Relaxed surfaces of Ba2InTaO6 (Fm-3m)

Miller indices refer to the conventional cell with roughly a = 8.3 Å. A slab's termination, or an adsorbate's site, needn't be the most stable one. Unless it was free, the lattice is the bulk crystal's, which may come from another functional.

A (110) slab (8 Ba, 4 In, 24 O and 4 Ta atoms), relaxed in r2SCAN:
40
Lattice="5.8722 0 0 0 8.3045 0 0 0 27.4219" pbc="T T F"
O 1.485 0 8.057
O 4.387 0 8.057
Ta 0 0 9.125
Ba 2.936 1.825 9.285
O 0 2.101 9.274
O 0 6.203 9.274
Ba 2.936 6.48 9.285
In 0 4.152 9.49
O 1.6 4.152 10.743
O 4.272 4.152 10.743
O 1.39 0 10.78
O 4.483 0 10.78
Ba 0 1.989 12.226
O 2.936 2.168 12.249
Ta 2.936 4.152 12.231
O 2.936 6.136 12.249
Ba 0 6.316 12.226
In 2.936 0 12.27
O 1.51 4.152 13.582
O 4.362 4.152 13.582
O 1.426 0 13.84
O 4.446 0 13.84
Ta 0 0 15.191
O 0 1.984 15.173
Ba 2.936 2.163 15.196
In 0 4.152 15.151
Ba 2.936 6.141 15.196
O 0 6.32 15.173
O 1.547 4.152 16.642
O 4.326 4.152 16.642
O 1.336 0 16.679
O 4.536 0 16.679
In 2.936 0 17.932
O 2.936 2.051 18.148
Ba 0 2.328 18.137
Ba 0 5.977 18.137
O 2.936 6.254 18.148
Ta 2.936 4.152 18.297
O 1.451 4.152 19.365
O 4.421 4.152 19.365
